Relaxed surfaces of CsBaTa2FO6 (P4/mmm)

Miller indices refer to the conventional cell with roughly a = 4.0 Å, c = 11.6 Å. A slab's termination, or an adsorbate's site, needn't be the most stable one. Unless it was free, the lattice is the bulk crystal's, which may come from another functional.

A (001) slab (2 Ba, 2 Cs, 2 F, 12 O and 4 Ta atoms), relaxed in r2SCAN:
22
Lattice="5.4846 0 0 0 5.4846 0 0 0 28.2787" pbc="T T F"
Cs 2.742 0 8.705
O 0 0 9.828
O 2.742 2.742 9.828
Ta 0 0 11.593
Ta 2.742 2.742 11.593
O 1.377 1.365 12.07
O 4.107 1.365 12.07
O 1.377 4.119 12.07
O 4.107 4.119 12.07
F 0 0 14.139
Ba 2.742 0 14.144
Ba 0 2.742 14.135
F 2.742 2.742 14.139
O 1.365 1.377 16.209
O 4.119 1.377 16.209
O 1.365 4.107 16.209
O 4.119 4.107 16.209
Ta 0 0 16.685
Ta 2.742 2.742 16.685
O 0 0 18.451
O 2.742 2.742 18.451
Cs 0 2.742 19.574

A (001) slab (1 Ba, 1 Cs, 1 F, 6 O and 2 Ta atoms), relaxed in r2SCAN with the first 2 atoms held:
11
Lattice="3.8782 0 0 0 3.8782 0 0 0 26.2098" pbc="T T F"
Cs 1.939 1.939 12.071
O 0 0 13.706
O 1.939 0 8.62
O 0 1.939 8.62
Ta 0 0 9
O 0 0 10.796
Ta 0 0 15.441
O 1.939 0 16.011
O 0 1.939 16.011
Ba 1.939 1.939 17.85
F 0 0 18.211
